Relaxed structures from a DFT study of the (11-21) twin boundary in WC-type TaN

They can include metastable forms and reference structures, such as a clean host or a free molecule. Learned potentials proposed many of the starting structures, and made any amorphous part.

One form of the boundary (TaN), relaxed in r2SCAN:
{"group": "C222_1", "cell": {"a": 5.086, "b": 6.474, "c": 26.706}, "sites": [["N", "8c", 0.1686, 0.405, 0.0734], ["N", "8c", 0.1686, 0.0085, 0.1222], ["N", "8c", 0.1689, 0.1989, 0.9755], ["N", "8c", 0.1698, 0.3896, 0.8277], ["N", "8c", 0.1919, 0.2203, 0.2154], ["Ta", "4a", 0.0021, 0.5, 0], ["Ta", "4b", 0, 0.4976, 0.25], ["Ta", "8c", 0.002, 0.1027, 0.049], ["Ta", "8c", 0.0022, 0.2949, 0.9021], ["Ta", "8c", 0.0023, 0.3093, 0.1477], ["Ta", "8c", 0.0032, 0.0892, 0.6944]]}

One form of the boundary (TaN), relaxed in r2SCAN:
{"group": "C222_1", "cell": {"a": 5.086, "b": 6.474, "c": 29.35}, "sites": [["N", "4b", 0, 0.1823, 0.75], ["N", "8c", 0.0344, 0.1987, 0.5223], ["N", "8c", 0.0345, 0.405, 0.4331], ["N", "8c", 0.0352, 0.0077, 0.3886], ["N", "8c", 0.0364, 0.3893, 0.6564], ["N", "8c", 0.0365, 0.2215, 0.3019], ["Ta", "4a", 0.201, 0.5, 0.5], ["Ta", "8c", 0.2008, 0.3079, 0.3662], ["Ta", "8c", 0.201, 0.2941, 0.5892], ["Ta", "8c", 0.2011, 0.1029, 0.4554], ["Ta", "8c", 0.2027, 0.087, 0.6792], ["Ta", "8c", 0.2125, 0.4856, 0.7216]]}

One form of the boundary (TaN), relaxed in r2SCAN:
{"group": "C222_1", "cell": {"a": 5.086, "b": 6.474, "c": 26.731}, "sites": [["N", "4a", 0.0346, 0, 0.5], ["N", "4b", 0, 0.0163, 0.25], ["N", "8c", 0.0345, 0.3966, 0.549], ["N", "8c", 0.0353, 0.2063, 0.4022], ["N", "8c", 0.0364, 0.1908, 0.6472], ["N", "8c", 0.0365, 0.4199, 0.307], ["Ta", "8c", 0.2009, 0.4936, 0.6224], ["Ta", "8c", 0.2011, 0.0955, 0.5735], ["Ta", "8c", 0.2011, 0.3014, 0.4755], ["Ta", "8c", 0.2028, 0.1115, 0.3277], ["Ta", "8c", 0.2126, 0.287, 0.7189]]}

One form of the boundary (40 N and 40 Ta atoms), relaxed in r2SCAN:
80
Lattice="5.0862 0 0 0 6.4738 0 0 0 28.4668" pbc="T T T"
N 3.876 2.856 0.326
N 1.322 6.091 0.296
Ta 3.021 4.812 0.935
Ta 0.5 1.584 0.987
N 1.379 3.537 1.52
N 3.872 0.33 1.614
Ta 2.98 2.286 2.283
Ta 0.49 5.432 2.253
N 1.351 0.906 2.838
N 3.823 4.257 2.85
Ta 2.966 6.171 3.553
N 3.763 1.712 4.164
N 1.247 5.03 4.218
Ta 4.673 3.607 4.648
Ta 0.395 0.516 4.797
N 1.168 2.5 5.491
N 3.847 5.76 5.5
Ta 2.251 4.368 5.951
Ta 2.81 1.205 6.07
Ta 5.005 2.601 7.363
Ta 0.222 5.774 7.505
N 3.767 0.766 8.016
N 1.44 3.929 8.003
Ta 2.185 1.978 8.805
Ta 2.926 4.998 8.905
N 3.889 3.156 9.335
N 1.289 6.467 9.265
Ta 4.657 1.13 9.947
N 1.185 2.322 10.683
N 3.805 5.683 10.668
Ta 4.644 3.713 11.238
Ta 2.046 0.384 11.26
N 3.763 1.754 11.904
N 1.163 4.962 11.996
Ta 2.049 3.011 12.531
Ta 4.607 6.237 12.584
N 1.218 1.039 13.22
N 3.753 4.282 13.198
Ta 4.593 2.346 13.855
Ta 2.047 5.554 13.894
N 3.764 0.383 14.53
N 1.21 3.618 14.559
Ta 2.065 1.662 15.168
Ta 4.586 4.89 15.22
N 3.707 2.937 15.754
N 1.214 6.144 15.848
Ta 4.597 1.042 16.486
Ta 2.106 4.187 16.517
N 1.263 2.216 17.083
N 3.735 5.568 17.072
Ta 2.12 0.303 17.786
N 1.323 4.761 18.398
N 3.839 1.444 18.452
Ta 0.413 2.866 18.881
Ta 4.691 5.958 19.03
N 1.239 0.714 19.733
N 3.918 3.974 19.724
Ta 2.835 2.106 20.185
Ta 2.276 5.269 20.303
Ta 0.081 3.873 21.596
Ta 4.864 0.7 21.738
N 3.646 2.545 22.236
N 1.319 5.707 22.249
Ta 2.901 4.496 23.039
Ta 2.16 1.475 23.139
N 3.797 0.007 23.498
N 1.197 3.318 23.568
Ta 0.429 5.344 24.181
N 1.281 0.791 24.902
N 3.901 4.152 24.916
Ta 0.442 2.76 25.471
Ta 3.04 6.09 25.493
N 1.323 4.72 26.137
N 3.923 1.512 26.23
Ta 0.48 0.237 26.817
Ta 3.038 3.462 26.765
N 1.333 2.191 27.431
N 3.868 5.434 27.454
Ta 3.039 0.92 28.127
Ta 0.493 4.128 28.089

The boundary's supercell (88 N and 88 Ta atoms), relaxed in r2SCAN:
176
Lattice="5.0862 6.4738 0 -5.0862 6.4738 0 0 0 29.3503" pbc="T T T"
N -0.178 0.614 0.489
N -2.721 3.851 0.489
N 2.365 3.851 0.489
N -0.178 7.088 0.489
Ta -1.025 2.57 1.143
Ta -3.568 5.806 1.143
Ta 1.518 5.806 1.143
Ta -1.025 9.043 1.143
N -0.178 4.523 1.797
N -2.721 7.759 1.797
N 2.366 7.759 1.797
N -0.178 10.996 1.797
Ta 1.518 3.236 2.452
Ta -1.025 6.472 2.452
Ta 4.061 6.473 2.452
Ta 1.518 9.709 2.452
N -0.178 1.949 3.107
N -2.721 5.186 3.107
N 2.366 5.186 3.107
N -0.178 8.422 3.107
Ta -1.025 3.902 3.761
Ta -3.568 7.139 3.761
Ta 1.518 7.139 3.761
Ta -1.025 10.375 3.761
N -0.178 5.857 4.416
N -2.721 9.094 4.416
N 2.365 9.094 4.416
N -0.178 12.331 4.416
Ta -1.025 1.331 5.071
Ta -3.568 4.568 5.071
Ta 1.518 4.568 5.071
Ta -1.025 7.805 5.071
N -0.181 3.285 5.721
N -2.724 6.522 5.721
N 2.362 6.522 5.721
N -0.181 9.759 5.721
Ta 1.519 1.991 6.378
Ta -1.024 5.228 6.378
Ta 4.063 5.228 6.378
Ta 1.519 8.465 6.378
N -0.187 0.714 7.043
N -2.73 3.951 7.043
N 2.356 3.951 7.043
N -0.187 7.188 7.043
Ta -1.033 2.671 7.711
Ta -3.576 5.908 7.711
Ta 1.51 5.908 7.711
Ta -1.033 9.145 7.711
N -0.187 4.668 8.267
N -2.73 7.905 8.267
N 2.356 7.905 8.267
N -0.187 11.142 8.267
Ta 1.461 3.328 8.958
Ta -1.081 6.565 8.957
Ta 4.005 6.565 8.958
Ta 1.461 9.802 8.958
N 0 2.055 9.79
N -2.543 5.292 9.791
N 2.543 5.292 9.79
N 0 8.529 9.79
Ta -1.461 3.33 10.622
Ta -4.004 6.567 10.622
Ta 1.082 6.567 10.622
Ta -1.461 9.804 10.622
N 0.187 4.669 11.313
N -2.356 7.906 11.313
N 2.73 7.906 11.313
N 0.187 11.143 11.313
Ta 1.033 2.673 11.869
Ta -1.51 5.91 11.869
Ta 3.576 5.91 11.869
Ta 1.033 9.147 11.869
N 0.187 0.716 12.536
N -2.356 3.953 12.537
N 2.73 3.953 12.537
N 0.187 7.19 12.536
Ta -1.519 1.993 13.202
Ta -4.063 5.23 13.202
Ta 1.024 5.23 13.202
Ta -1.519 8.467 13.202
N 0.181 3.287 13.859
N -2.362 6.524 13.859
N 2.724 6.524 13.859
N 0.181 9.761 13.859
Ta 1.025 1.334 14.509
Ta -1.518 4.571 14.509
Ta 3.568 4.571 14.509
Ta 1.025 7.807 14.509
N 0.178 5.859 15.164
N -2.365 9.096 15.164
N 2.721 9.096 15.164
N 0.178 12.333 15.164
Ta 1.025 3.904 15.818
Ta -1.518 7.141 15.819
Ta 3.568 7.141 15.819
Ta 1.025 10.378 15.819
N 0.178 1.951 16.472
N -2.366 5.188 16.473
N 2.721 5.188 16.472
N 0.178 8.425 16.473
Ta -1.518 3.238 17.127
Ta -4.061 6.475 17.127
Ta 1.025 6.475 17.127
Ta -1.518 9.712 17.127
N 0.178 4.525 17.782
N -2.366 7.762 17.782
N 2.721 7.762 17.782
N 0.178 10.999 17.782
Ta 1.025 2.572 18.436
Ta -1.518 5.809 18.436
Ta 3.568 5.809 18.436
Ta 1.025 9.046 18.436
N 0.178 0.617 19.091
N -2.365 3.854 19.091
N 2.721 3.854 19.091
N 0.178 7.091 19.091
Ta 1.025 5.143 19.746
Ta -1.518 8.38 19.746
Ta 3.568 8.38 19.746
Ta 1.025 11.616 19.746
N 0.181 3.189 20.396
N -2.362 6.426 20.396
N 2.724 6.426 20.396
N 0.181 9.663 20.396
Ta -1.519 4.483 21.053
Ta -4.063 7.72 21.053
Ta 1.024 7.72 21.053
Ta -1.519 10.956 21.053
N 0.187 5.76 21.718
N -2.356 8.997 21.718
N 2.73 8.997 21.718
N 0.187 12.234 21.718
Ta 1.033 3.803 22.386
Ta -1.51 7.039 22.386
Ta 3.576 7.039 22.386
Ta 1.033 10.276 22.386
N 0.187 1.806 22.942
N -2.356 5.043 22.942
N 2.73 5.043 22.942
N 0.187 8.28 22.942
Ta -1.461 3.146 23.633
Ta -4.005 6.383 23.633
Ta 1.081 6.383 23.633
Ta -1.461 9.619 23.633
N 0 4.419 24.465
N -2.543 7.655 24.465
N 2.543 7.655 24.466
N 0 10.892 24.465
Ta 1.461 3.144 25.297
Ta -1.082 6.381 25.297
Ta 4.004 6.381 25.297
Ta 1.461 9.618 25.297
N -0.187 1.805 25.988
N -2.73 5.041 25.988
N 2.356 5.041 25.988
N -0.187 8.278 25.988
Ta -1.033 3.801 26.544
Ta -3.576 7.038 26.544
Ta 1.51 7.038 26.544
Ta -1.033 10.275 26.544
N -0.187 5.758 27.212
N -2.73 8.995 27.212
N 2.356 8.995 27.212
N -0.187 12.232 27.212
Ta 1.519 4.48 27.877
Ta -1.024 7.717 27.877
Ta 4.063 7.717 27.877
Ta 1.519 10.954 27.877
N -0.181 3.187 28.534
N -2.724 6.423 28.534
N 2.362 6.423 28.534
N -0.181 9.66 28.534
Ta -1.025 5.14 29.184
Ta -3.568 8.377 29.184
Ta 1.518 8.377 29.184
Ta -1.025 11.614 29.184

The cleaved cell (22 N and 22 Ta atoms, net moment 0.4 μB), relaxed in r2SCAN:
44
Lattice="2.5431 3.2369 0 -2.5431 3.2369 0 0 0 42.3503" pbc="T T F"
Ta -1.454 3.264 7.1
N 0.128 4.69 7.693
Ta 1.022 2.698 8.264
N 0.208 0.736 8.919
Ta -1.529 2.004 9.605
N 0.188 3.288 10.266
Ta 1.027 1.337 10.915
N 0.181 5.863 11.565
Ta 1.027 3.907 12.22
N 0.179 1.955 12.876
Ta -1.515 3.242 13.53
N 0.181 4.528 14.185
Ta 1.029 2.575 14.84
N 0.182 0.62 15.493
Ta 1.029 5.145 16.149
N 0.186 3.192 16.798
Ta -1.514 4.486 17.456
N 0.192 5.762 18.121
Ta 1.039 3.806 18.79
N 0.192 1.809 19.344
Ta -1.455 3.15 20.036
N 0.006 4.425 20.869
Ta 1.469 3.154 21.7
N -0.179 1.813 22.391
Ta -1.025 3.81 22.946
N -0.178 5.767 23.615
Ta 1.528 4.491 24.28
N -0.172 3.197 24.937
Ta -1.015 5.151 25.587
N -0.168 0.625 26.242
Ta -1.015 2.58 26.896
N -0.167 4.533 27.55
Ta 1.528 3.247 28.206
N -0.166 1.96 28.859
Ta -1.013 3.912 29.515
N -0.165 5.864 30.167
Ta -1.019 1.339 30.82
N -0.172 3.299 31.471
Ta 1.53 2.014 32.136
N -0.179 0.726 32.788
Ta -1.002 2.658 33.463
N -0.121 4.689 34.031
Ta 1.363 3.207 34.764
N -0.162 2.072 35.25

The cleaved cell (22 N and 22 Ta atoms, net moment 0.4 μB), relaxed in r2SCAN:
44
Lattice="2.5431 3.2369 0 -2.5431 3.2369 0 0 0 42.3503" pbc="T T F"
N 0.163 2.07 7.1
Ta -1.362 3.206 7.586
N 0.123 4.687 8.319
Ta 1.004 2.656 8.887
N 0.181 0.725 9.562
Ta -1.529 2.013 10.214
N 0.173 3.297 10.879
Ta 1.02 1.338 11.53
N 0.167 5.863 12.183
Ta 1.014 3.91 12.836
N 0.168 1.958 13.491
Ta -1.526 3.246 14.144
N 0.169 4.532 14.8
Ta 1.017 2.579 15.454
N 0.17 0.624 16.108
Ta 1.017 5.15 16.764
N 0.174 3.196 17.413
Ta -1.527 4.49 18.07
N 0.18 5.767 18.735
Ta 1.026 3.81 19.405
N 0.181 1.813 19.96
Ta -1.467 3.153 20.65
N -0.004 4.425 21.482
Ta 1.457 3.15 22.314
N -0.191 1.81 23.006
Ta -1.037 3.806 23.561
N -0.191 5.763 24.23
Ta 1.516 4.487 24.895
N -0.184 3.193 25.552
Ta -1.028 5.147 26.202
N -0.18 0.621 26.857
Ta -1.028 2.576 27.511
N -0.18 4.529 28.166
Ta 1.516 3.243 28.821
N -0.177 1.956 29.474
Ta -1.026 3.908 30.131
N -0.18 5.864 30.785
Ta -1.026 1.338 31.436
N -0.187 3.289 32.085
Ta 1.529 2.005 32.746
N -0.207 0.737 33.431
Ta -1.021 2.7 34.087
N -0.128 4.691 34.657
Ta 1.455 3.265 35.25
